Relaxed structures from a DFT study of the asymmetric 50° grain boundary (-3 0 1)/(-5 -1 8) in C11b WSi2

They can include metastable forms and reference structures, such as a clean host or a free molecule. Learned potentials proposed many of the starting structures, and made any amorphous part.

A form of the boundary (124 Si and 62 W atoms), relaxed in r2SCAN:
186
Lattice="6.4136 0 -0.001 -1.5696 11.8461 -0.0011 1.7066 -2.0726 33.8039" pbc="T T T"
W 0.821 5.923 0.005
W 4.018 5.919 -0.005
Si 0.832 8.511 0.355
Si 4.035 8.513 0.355
Si 0.836 11.081 0.706
Si 4.04 11.081 0.705
W 2.408 1.832 1.059
W 5.613 1.831 1.058
Si 2.415 4.425 1.426
Si 5.621 4.425 1.424
Si -0.783 6.984 1.764
Si 2.429 6.985 1.78
W -0.771 9.585 2.1
W 2.435 9.578 2.113
Si 0.802 0.331 2.475
Si 4.009 0.332 2.468
Si 0.8 2.902 2.828
Si 4.012 2.902 2.837
W 0.809 5.488 3.186
W 4.029 5.488 3.168
Si 0.815 8.076 3.543
Si 4.064 8.074 3.54
Si 0.845 10.648 3.867
Si 4.053 10.638 3.892
W 2.401 1.404 4.232
W 5.616 1.396 4.21
Si 2.381 3.988 4.608
Si 5.606 4 4.632
Si 2.417 6.577 4.966
Si 5.632 6.569 4.992
W 2.458 9.131 5.245
W -0.733 9.148 5.253
Si 4.023 -0.111 5.596
Si 0.781 -0.153 5.656
Si 0.75 2.489 6.006
Si 4.041 2.52 6.02
W 3.953 5.115 6.292
W 0.782 5.052 6.375
Si 0.808 7.658 6.721
Si 4.202 7.712 6.838
Si 1.022 10.228 6.971
W 5.54 0.913 7.331
W 2.408 1.021 7.279
Si 3.746 10.123 7.352
Si 2.586 3.641 7.816
Si 2.401 6.263 7.926
Si 0.251 3.138 8.42
Si 5.213 5.135 8.427
W -0.534 8.843 8.538
Si -0.611 11.261 8.478
Si 3.864 1.451 9.177
W 2.034 10.781 9.265
Si 1.842 8.222 9.432
W 6.145 0.966 9.935
Si 2.146 5.459 10.041
Si 4.362 10.179 10.111
W 2.116 2.912 10.225
Si 4.541 7.558 10.317
Si 2.055 0.379 10.698
W 4.481 5.068 10.907
Si 0.407 9.662 10.951
Si 4.531 2.545 11.22
W 0.488 7.112 11.346
Si 4.459 -0.118 11.555
Si 0.44 4.518 11.587
W 2.848 9.121 11.834
Si 0.5 1.973 12.09
Si 2.888 6.566 12.189
W 6.845 -0.66 12.441
Si 2.869 3.98 12.566
Si 5.242 8.59 12.707
W 2.869 1.401 12.951
Si 5.278 6.022 13.085
Si 1.264 10.64 13.284
W 5.284 3.445 13.504
Si 1.247 8.043 13.593
Si 5.269 0.863 13.838
W 1.257 5.474 13.981
Si 3.679 10.096 14.152
Si 1.262 2.913 14.357
W 3.667 7.537 14.522
Si 1.261 0.308 14.701
Si 3.661 4.956 14.872
W -0.334 9.57 15.045
Si 3.678 2.361 15.229
Si 6.071 6.991 15.392
W 3.653 -0.23 15.578
Si 6.085 4.405 15.755
Si 2.067 9.033 15.927
W 6.076 1.817 16.125
Si 2.071 6.441 16.262
Si 6.057 -0.764 16.467
W 2.069 3.862 16.645
Si 4.482 8.486 16.798
Si 2.063 1.283 17.006
W 4.476 5.907 17.159
Si 0.488 10.533 17.337
Si 4.474 3.329 17.542
W 0.469 7.952 17.679
Si 4.478 0.736 17.877
Si 0.46 5.365 18.049
W 2.892 10 18.226
Si 0.474 2.778 18.412
Si 2.867 7.408 18.575
W 6.879 0.2 18.759
Si 2.884 4.813 18.932
Si 5.284 9.462 19.103
W 2.878 2.232 19.282
Si 5.284 6.857 19.447
Si 2.867 -0.327 19.652
W 5.288 4.295 19.823
Si 1.276 8.906 19.966
Si 5.298 1.727 20.211
W 1.261 6.325 20.3
Si 5.282 -0.87 20.52
Si 1.267 3.748 20.719
W 3.676 8.369 20.853
Si 1.303 1.179 21.097
Si 3.676 5.789 21.238
W -0.3 10.43 21.363
Si 3.657 3.204 21.615
Si 6.046 7.797 21.714
W 3.697 0.649 21.97
Si 6.106 5.251 22.217
Si 2.086 9.887 22.249
W 6.058 2.657 22.458
Si 2.014 7.225 22.584
Si 6.139 0.107 22.853
W 2.064 4.702 22.897
Si 4.49 9.391 23.106
Si 2.004 2.211 23.487
W 4.429 6.857 23.579
Si 2.183 -0.409 23.693
Si 4.399 4.311 23.763
W 0.4 8.803 23.869
Si 4.703 1.548 24.372
W 4.512 -1.012 24.539
Si 2.681 8.319 24.627
Si 7.156 -1.491 25.326
W 7.079 0.927 25.266
Si 1.332 4.635 25.377
Si 6.294 6.632 25.384
Si 4.144 3.507 25.878
Si 3.959 6.129 25.988
Si 2.799 -0.353 26.452
W 4.137 8.749 26.525
W 1.005 8.857 26.473
Si 5.523 -0.458 26.833
Si 2.344 2.058 26.966
Si 5.738 2.111 27.083
W 5.764 4.717 27.429
W 2.592 4.655 27.512
Si 2.504 7.25 27.784
Si 5.795 7.281 27.798
Si 5.764 9.922 28.148
Si 2.523 9.88 28.208
W 4.088 0.639 28.559
W 7.278 0.621 28.551
Si 0.913 3.2 28.812
Si 4.128 3.192 28.838
Si 0.939 5.769 29.172
Si 4.164 5.781 29.196
W 0.93 8.373 29.594
W 4.144 8.366 29.572
Si 2.493 -0.868 29.912
Si 5.7 -0.879 29.937
Si 2.481 1.695 30.264
Si 5.73 1.694 30.261
W 2.517 4.281 30.636
W 5.736 4.282 30.618
Si 2.533 6.868 30.967
Si 5.746 6.868 30.976
Si 2.536 9.438 31.336
Si 5.744 9.439 31.329
W 4.11 0.191 31.69
W 7.316 0.185 31.704
Si 4.117 2.785 32.024
Si 7.328 2.786 32.04
Si 0.924 5.345 32.38
Si 4.13 5.344 32.378
W 0.932 7.938 32.746
W 4.137 7.937 32.745
Si 2.505 -1.312 33.099
Si 5.709 -1.312 33.097
Si 2.51 1.257 33.449
Si 5.713 1.259 33.449

A form of the boundary (124 Si and 62 W atoms), relaxed in r2SCAN:
186
Lattice="6.4136 0 0.001 -1.5696 11.8461 0.0133 0.4874 -5.8654 33.7589" pbc="T T T"
Si 1.607 1.283 0.177
Si 4.809 1.284 0.176
W 1.612 3.876 0.53
W 4.816 3.875 0.528
Si 1.624 6.47 0.887
Si 4.83 6.469 0.884
Si 1.634 9.037 1.239
Si 4.839 9.035 1.234
W 3.205 -0.219 1.589
W 6.414 -0.216 1.583
Si -0.003 2.372 1.954
Si 3.21 2.371 1.953
Si 0.01 4.936 2.289
Si 3.212 4.933 2.303
W 0.019 7.54 2.637
W 3.235 7.535 2.645
Si 0.026 10.134 3.01
Si 3.262 10.14 3.008
Si 1.604 0.855 3.365
Si 4.825 0.855 3.382
W 1.593 3.436 3.707
W 4.814 3.443 3.68
Si 4.825 6.03 4.031
Si 1.603 6.032 4.056
Si 1.651 8.633 4.371
Si 4.839 8.631 4.45
W 3.216 -0.655 4.727
W 6.427 -0.64 4.774
Si 3.185 1.919 5.138
Si -0.026 1.891 5.232
Si 0.016 4.504 5.489
Si 3.118 4.513 5.496
W 0.049 7.136 5.75
W 3.222 7.133 5.787
Si 0.093 9.709 6.122
Si 3.336 9.752 6.254
Si 1.699 0.465 6.54
Si 4.766 0.35 6.815
W 4.734 3.026 6.755
W 1.55 3.037 6.876
Si 4.813 5.626 6.92
Si 1.586 5.67 7.27
Si 1.631 8.251 7.374
Si 4.547 8.096 7.924
W 0.371 -1.228 8.046
Si 3.187 3.464 8.635
W 3.022 0.93 8.704
Si 1.224 10.235 8.884
Si 5.556 5.53 9.069
W 5.519 2.983 9.308
Si 5.377 0.378 9.412
Si 1.545 7.472 9.526
W 1.48 4.962 9.758
Si 3.914 9.593 9.925
Si 1.417 2.363 10.031
Si 1.356 -0.161 10.342
W 3.92 7.069 10.347
Si 3.916 4.502 10.675
W -0.11 9.12 10.834
Si 3.868 1.888 10.954
Si -0.113 6.567 11.174
W 3.836 -0.718 11.255
Si -0.115 3.933 11.54
Si 2.28 8.58 11.677
W -0.166 1.337 11.864
Si 2.284 5.976 12.038
Si 6.235 -1.228 12.178
W 2.259 3.396 12.395
Si 4.675 8.031 12.556
Si 2.234 0.805 12.702
Si 2.231 -1.78 13.046
W 4.678 5.446 12.952
Si 4.661 2.856 13.274
W 0.669 7.488 13.467
Si 4.649 0.256 13.585
Si 0.665 4.909 13.813
W 4.643 -2.305 13.976
Si 0.659 2.305 14.131
Si 3.071 6.956 14.339
W 0.646 -0.27 14.493
Si 3.076 4.357 14.673
Si -0.932 9.001 14.855
W 3.056 1.772 15.019
Si -0.922 6.407 15.214
Si 3.044 -0.807 15.376
W 5.474 3.82 15.568
Si 1.484 8.448 15.731
Si 5.457 1.238 15.908
W 1.475 5.864 16.102
Si 5.461 -1.356 16.25
Si 1.46 3.284 16.45
W 3.886 7.911 16.621
Si 1.461 0.689 16.779
Si 3.876 5.33 16.987
W 1.451 -1.892 17.144
Si 3.877 2.735 17.316
Si -0.125 7.375 17.515
W 3.862 0.155 17.663
Si -0.121 4.782 17.858
Si 3.853 -2.428 18.034
W -0.138 2.2 18.198
Si 2.293 6.826 18.39
Si 6.259 -0.388 18.551
W 2.281 4.247 18.747
Si 6.269 -2.981 18.91
Si 2.26 1.662 19.092
W 4.69 6.289 19.272
Si 2.266 -0.937 19.427
Si 4.678 3.714 19.634
W 0.693 8.324 19.79
Si 4.671 1.11 19.952
Si 0.687 5.763 20.181
W 4.668 -1.469 20.299
Si 0.675 3.163 20.492
Si 3.106 7.799 20.72
W 0.658 0.573 20.814
Si 3.102 5.215 21.064
Si 0.661 -2.012 21.209
W 3.077 2.623 21.371
Si -0.899 7.248 21.587
Si 3.053 0.043 21.728
W 5.503 4.683 21.901
Si 3.056 -2.561 22.089
Si 5.451 2.086 22.226
W 1.5 6.737 22.511
Si 5.449 -0.548 22.592
Si 1.468 4.131 22.812
W 5.446 -3.1 22.932
Si 1.42 1.517 23.09
W 1.417 -1.05 23.418
Si 3.981 6.18 23.424
Si 3.919 3.657 23.735
Si 1.423 -3.573 23.841
W 3.856 1.057 24.008
Si 3.792 -1.453 24.239
Si -0.041 5.641 24.354
W -0.182 3.036 24.458
Si -0.219 0.489 24.696
Si 4.112 -4.216 24.882
Si 2.149 2.555 25.13
W 2.315 5.09 25.062
W 4.965 7.247 25.719
Si 0.79 -2.077 25.842
Si 3.705 -2.231 26.391
Si 3.75 0.35 26.496
Si 0.523 0.393 26.846
W 3.787 2.982 26.889
W 0.603 2.993 27.01
Si 0.57 5.669 26.951
Si 3.638 5.555 27.226
Si 2 -3.733 27.511
Si 5.244 -3.69 27.644
W 2.115 -1.113 27.979
W 5.287 -1.117 28.015
Si 2.219 1.506 28.27
Si 5.321 1.515 28.276
Si 5.362 4.128 28.533
Si 2.152 4.1 28.628
W -1.091 6.66 28.991
W 2.121 6.674 29.039
Si 0.497 -2.612 29.316
Si 3.686 -2.613 29.394
Si 0.511 -0.011 29.734
Si 3.733 -0.013 29.709
W 0.522 2.576 30.085
W 3.743 2.583 30.059
Si 0.511 5.164 30.384
Si 3.733 5.164 30.401
Si 2.074 -4.121 30.758
Si 5.31 -4.115 30.755
W 2.101 -1.516 31.121
W 5.317 -1.52 31.129
Si 2.124 1.086 31.463
Si 5.327 1.083 31.476
Si 2.127 3.648 31.812
Si 5.339 3.647 31.811
W -1.078 6.235 32.182
W 2.131 6.238 32.177
Si 0.498 -3.016 32.532
Si 3.703 -3.018 32.527
Si 3.712 -0.45 32.878
Si 0.507 -0.449 32.881
W 0.52 2.144 33.237
W 3.724 2.144 33.235
Si 0.527 4.735 33.589
Si 3.729 4.737 33.589
